Relaxed structures: Pm-3n W(100) on Pnma NiGe(001)

3 cells of W(100) on 4 of NiGe(001), with [011] along [010]; the film is strained by −0.5% and −3.8% in the plane and +1.4% along its normal. The learned potential PET-MAD placed the film on the substrate, for up to three pairs of terminations. DFT then relaxed up to 6 Å on each side of the interface, with the rest of the substrate held and the rest of the film rigid, and the same atoms of each slab alone.

The interface (Ge32Ni32W60), relaxed in r2SCAN+rVV10:
124
Lattice="-6.8514 0 0 -3.4257 -10.6304 0 0 0 38.4" pbc="T T F"
Ge -9.416 -9.012 7.534
Ge -5.99 -9.012 7.534
Ge -5.99 -3.696 7.534
Ge -2.564 -3.696 7.534
Ni -7.705 -10.506 8.084
Ni -4.279 -10.506 8.084
Ni -7.705 -5.191 8.084
Ni -4.279 -5.191 8.084
Ni -7.705 -7.919 8.664
Ni -4.279 -7.919 8.664
Ni -4.279 -2.604 8.664
Ni -0.854 -2.604 8.664
Ge -5.992 -6.343 9.187
Ge -2.566 -6.343 9.187
Ge -5.992 -1.028 9.187
Ge -2.566 -1.028 9.187
Ge -7.705 -9.579 10.292
Ge -4.279 -9.579 10.292
Ge -7.705 -4.264 10.292
Ge -4.279 -4.264 10.292
Ni -9.419 -7.984 10.863
Ni -5.994 -7.984 10.863
Ni -5.994 -2.668 10.863
Ni -2.568 -2.668 10.863
Ni -5.992 -5.35 11.512
Ni -2.567 -5.35 11.512
Ni -5.992 -0.035 11.512
Ni -2.567 -0.035 11.512
Ge -7.707 -6.953 12.145
Ge -4.281 -6.953 12.145
Ge -4.281 -1.638 12.145
Ge -0.856 -1.638 12.145
Ge -9.382 -9.04 13.145
Ge -5.982 -9.007 13.149
Ge -5.94 -3.655 13.133
Ge -2.587 -3.679 13.14
Ni -7.651 -5.274 13.733
Ni -0.831 0 13.725
Ni -4.303 -5.264 13.773
Ni -4.217 -0.032 13.85
Ni -7.68 -2.594 14.316
Ni -7.717 -7.934 14.396
Ni -4.241 -7.881 14.376
Ni -4.257 -2.639 14.524
Ge -2.566 -6.256 15.006
Ge -5.954 -6.357 15.1
Ge -2.49 -1.17 15.209
Ge -5.965 -1.145 15.25
Ge -4.171 -9.647 15.822
Ge -7.78 -4.194 15.917
Ge -7.501 -9.586 16.052
Ge -4.25 -4.287 16.296
Ni -2.737 -7.963 16.559
Ni -5.585 -8.066 16.841
Ni -2.547 -2.726 17.187
Ni -9.468 -10.389 17.303
Ni -6.251 -5.373 17.29
Ni -2.369 -5.392 17.337
Ni -5.204 -2.331 17.258
Ni -2.02 -0.107 17.312
Ge -7.657 -7.241 17.467
Ge -4.005 -6.903 18.207
Ge -7.133 -3.211 18.305
Ge -4.044 -0.345 18.278
W -8.803 -8.643 19.392
W -4.512 -9.469 19.494
W -1.974 -1.49 19.458
W -6.206 -7.665 19.608
W -5.331 -4.963 19.57
W -2.768 -4.133 19.627
W -7.912 -5.868 19.729
W -6.281 -0.672 19.672
W -4.517 -2.437 19.821
W -7.067 -10.284 20.757
W -3.602 -6.791 20.765
W -7.099 -3.245 20.869
W -9.645 -9.436 22.051
W -5.346 -8.552 22.084
W -7.928 -7.686 22.091
W -6.198 -5.907 22.126
W -2.787 -2.346 22.138
W -1.093 -0.578 22.088
W -1.93 -5.012 22.16
W -4.502 -4.139 22.157
W -5.364 -1.448 22.169
W -7.064 -10.317 23.354
W -3.635 -6.796 23.354
W -7.068 -3.24 23.402
W -4.49 -9.437 24.664
W -8.779 -8.555 24.664
W -6.212 -7.674 24.664
W -7.916 -5.894 24.664
W -5.353 -5.012 24.664
W -2.787 -4.131 24.664
W -4.49 -2.35 24.664
W -1.927 -1.468 24.664
W -6.212 -0.587 24.664
W -7.064 -10.327 25.919
W -3.638 -6.784 25.919
W -7.064 -3.24 25.919
W -9.634 -9.432 27.223
W -5.349 -8.555 27.195
W -7.921 -7.68 27.222
W -6.208 -5.889 27.223
W -1.924 -5.011 27.195
W -4.495 -4.137 27.222
W -2.782 -2.345 27.223
W -5.349 -1.468 27.195
W -1.069 -0.593 27.222
W -7.063 -10.328 28.481
W -3.637 -6.784 28.481
W -7.063 -3.241 28.481
W -4.489 -9.452 29.681
W -6.203 -7.661 29.677
W -7.915 -5.909 29.681
W -2.778 -4.117 29.677
W -4.489 -2.365 29.681
W -6.203 -0.574 29.677
W -8.773 -8.555 29.914
W -5.347 -5.012 29.914
W -1.921 -1.468 29.914
W -7.065 -10.332 30.891
W -3.639 -6.789 30.891
W -7.065 -3.245 30.891

The strained slab of Pm-3n W(100) alone (W60), relaxed in r2SCAN+rVV10:
60
Lattice="-6.8514 0 0 -3.4257 -10.6304 0 0 0 25.6" pbc="T T F"
W -8.73 -8.586 7.173
W -5.304 -5.041 7.176
W -1.878 -1.498 7.169
W -4.44 -9.485 7.309
W -6.164 -7.696 7.315
W -7.866 -5.941 7.309
W -2.737 -4.151 7.314
W -4.438 -2.396 7.309
W -6.165 -0.609 7.314
W -7.017 -10.363 8.203
W -3.592 -6.819 8.202
W -7.019 -3.274 8.203
W -9.577 -9.468 9.688
W -5.305 -8.589 9.706
W -7.884 -7.709 9.688
W -6.151 -5.925 9.689
W -1.879 -5.046 9.706
W -4.458 -4.166 9.688
W -2.725 -2.381 9.688
W -5.305 -1.502 9.707
W -1.032 -0.622 9.688
W -7.018 -10.36 10.893
W -3.592 -6.816 10.892
W -7.018 -3.273 10.892
W -4.443 -9.471 12.216
W -8.731 -8.588 12.215
W -6.165 -7.708 12.216
W -7.869 -5.927 12.216
W -5.306 -5.045 12.215
W -2.739 -4.164 12.216
W -4.443 -2.384 12.216
W -1.88 -1.501 12.215
W -6.165 -0.621 12.216
W -7.016 -10.361 13.471
W -3.59 -6.817 13.471
W -7.016 -3.274 13.471
W -5.302 -8.588 14.747
W -1.876 -5.045 14.747
W -5.302 -1.501 14.747
W -9.586 -9.466 14.775
W -7.873 -7.713 14.773
W -6.16 -5.922 14.775
W -4.447 -4.17 14.773
W -2.735 -2.379 14.775
W -1.022 -0.626 14.773
W -7.015 -10.361 16.032
W -3.589 -6.817 16.032
W -7.015 -3.274 16.032
W -4.442 -9.486 17.233
W -6.156 -7.694 17.229
W -7.867 -5.942 17.233
W -2.73 -4.151 17.229
W -4.442 -2.399 17.233
W -6.156 -0.608 17.229
W -8.725 -8.589 17.465
W -5.299 -5.045 17.465
W -1.874 -1.502 17.465
W -7.017 -10.366 18.443
W -3.591 -6.822 18.443
W -7.017 -3.279 18.443

The interface (Ge32Ni32W60), relaxed in r2SCAN+rVV10:
124
Lattice="-6.8514 0 0 -3.4257 -10.6304 0 0 0 36" pbc="T T F"
Ge -9.416 -9.012 6.513
Ge -5.99 -9.012 6.513
Ge -5.99 -3.696 6.513
Ge -2.564 -3.696 6.513
Ni -7.705 -10.506 7.063
Ni -4.279 -10.506 7.063
Ni -7.705 -5.191 7.063
Ni -4.279 -5.191 7.063
Ni -7.705 -7.919 7.643
Ni -4.279 -7.919 7.643
Ni -4.279 -2.604 7.643
Ni -0.854 -2.604 7.643
Ge -5.992 -6.343 8.165
Ge -2.566 -6.343 8.165
Ge -5.992 -1.028 8.165
Ge -2.566 -1.028 8.165
Ge -7.705 -9.579 9.271
Ge -4.279 -9.579 9.271
Ge -7.705 -4.264 9.271
Ge -4.279 -4.264 9.271
Ni -9.419 -7.984 9.842
Ni -5.994 -7.984 9.842
Ni -5.994 -2.668 9.842
Ni -2.568 -2.668 9.842
Ni -5.992 -5.35 10.491
Ni -2.567 -5.35 10.491
Ni -5.992 -0.035 10.491
Ni -2.567 -0.035 10.491
Ge -7.707 -6.953 11.123
Ge -4.281 -6.953 11.123
Ge -4.281 -1.638 11.123
Ge -0.856 -1.638 11.123
Ge -9.405 -9.043 12.068
Ge -5.998 -9.004 12.143
Ge -2.589 -3.754 12.089
Ge -5.993 -3.629 12.168
Ni -4.253 -10.598 12.759
Ni -7.624 -5.31 12.771
Ni -4.406 -5.316 12.842
Ni -7.714 -10.62 12.865
Ni -4.161 -7.963 13.336
Ni -4.154 -2.557 13.337
Ni -0.979 -2.602 13.31
Ni -7.818 -8.004 13.379
Ge -6.011 -6.693 13.985
Ge -2.567 -6.278 14.021
Ge -6.023 -1.246 14.06
Ge -2.516 -0.941 14.104
Ge -7.805 -4.264 14.986
Ge -4.229 -4.12 15.021
Ge -4.334 -9.438 15.082
Ge -7.588 -9.543 15.215
Ni -9.336 -8.013 15.575
Ni -2.497 -2.679 15.645
Ni -5.968 -5.344 15.841
Ni -6.232 -0.195 16.18
Ni -2.048 -0.175 16.516
Ge -7.165 -2.188 16.805
Ge -4.262 -7.389 16.935
Ge -8.141 -6.487 17.009
Ni -3.212 -5.032 17.042
Ge -4.199 -0.861 16.972
Ni -6.474 -8.486 17.113
Ni -5.054 -3.205 17.13
W -9.107 -9.166 17.99
W -2.5 -2.436 18.113
W -5.828 -5.732 18.151
W -0.679 -0.461 19.11
W -6.668 -10.248 19.269
W -4.933 -8.471 19.343
W -7.51 -7.574 19.34
W -4.127 -4.061 19.35
W -6.707 -3.148 19.337
W -3.24 -6.691 19.386
W -8.39 -4.915 19.368
W -5.001 -1.367 19.391
W -9.247 -9.355 20.555
W -2.394 -2.242 20.613
W -5.826 -5.805 20.654
W -4.965 -10.238 21.795
W -6.683 -1.364 21.81
W -6.686 -8.468 21.852
W -4.106 -7.588 21.882
W -8.396 -6.695 21.881
W -3.252 -4.914 21.88
W -7.543 -4.022 21.887
W -4.971 -3.146 21.885
W -4.111 -0.483 21.866
W -9.254 -9.357 23.131
W -5.828 -5.808 23.174
W -2.397 -2.252 23.157
W -6.685 -10.239 24.412
W -4.978 -8.461 24.41
W -7.541 -7.577 24.412
W -3.259 -6.696 24.412
W -8.404 -4.917 24.41
W -4.116 -4.033 24.412
W -6.685 -3.152 24.412
W -4.978 -1.374 24.41
W -0.69 -0.49 24.412
W -9.255 -9.349 25.715
W -5.829 -5.805 25.715
W -2.403 -2.262 25.715
W -4.969 -10.246 26.933
W -6.685 -8.456 26.931
W -4.114 -7.578 26.911
W -8.395 -6.702 26.933
W -3.259 -4.913 26.931
W -7.54 -4.034 26.911
W -4.969 -3.159 26.933
W -6.685 -1.369 26.931
W -4.114 -0.491 26.911
W -9.253 -9.352 28.386
W -5.827 -5.809 28.386
W -2.401 -2.265 28.386
W -6.675 -10.239 29.293
W -4.978 -8.459 29.3
W -3.249 -6.696 29.293
W -8.404 -4.916 29.3
W -6.675 -3.152 29.293
W -4.978 -1.372 29.3
W -7.538 -7.574 29.463
W -4.112 -4.03 29.463
W -0.686 -0.487 29.463

The strained slab of Pm-3n W(100) alone (W60), relaxed in r2SCAN+rVV10:
60
Lattice="-6.8514 0 0 -3.4257 -10.6304 0 0 0 25.6" pbc="T T F"
W -9.346 -9.368 7.166
W -5.921 -5.825 7.166
W -2.495 -2.281 7.166
W -7.634 -7.596 8.199
W -4.208 -4.053 8.199
W -0.782 -0.509 8.199
W -6.786 -10.263 8.339
W -5.056 -8.474 8.339
W -3.361 -6.719 8.339
W -1.631 -4.931 8.339
W -6.786 -3.176 8.339
W -5.056 -1.387 8.339
W -9.347 -9.368 9.579
W -5.921 -5.825 9.579
W -2.495 -2.281 9.579
W -5.066 -10.258 10.809
W -6.777 -8.479 10.808
W -8.491 -6.714 10.809
W -3.351 -4.935 10.808
W -5.066 -3.171 10.809
W -6.777 -1.392 10.808
W -4.208 -7.596 10.866
W -7.634 -4.053 10.866
W -4.208 -0.509 10.866
W -9.346 -9.368 12.145
W -5.921 -5.824 12.145
W -2.495 -2.281 12.145
W -6.776 -10.259 13.385
W -5.069 -8.48 13.383
W -7.632 -7.596 13.385
W -3.35 -6.715 13.385
W -1.643 -4.937 13.383
W -4.207 -4.053 13.385
W -6.776 -3.172 13.385
W -5.069 -1.393 13.383
W -0.781 -0.509 13.385
W -9.346 -9.369 14.688
W -5.92 -5.825 14.688
W -2.494 -2.282 14.688
W -5.06 -10.266 15.906
W -6.776 -8.476 15.905
W -4.205 -7.598 15.884
W -8.486 -6.722 15.906
W -3.35 -4.933 15.905
W -7.631 -4.054 15.884
W -5.06 -3.179 15.906
W -6.776 -1.389 15.905
W -4.205 -0.511 15.884
W -9.344 -9.372 17.359
W -5.918 -5.829 17.359
W -2.492 -2.285 17.359
W -6.766 -10.259 18.266
W -5.069 -8.479 18.273
W -3.34 -6.716 18.266
W -1.644 -4.935 18.273
W -6.766 -3.172 18.266
W -5.069 -1.392 18.273
W -7.629 -7.594 18.436
W -4.203 -4.05 18.436
W -0.777 -0.507 18.436
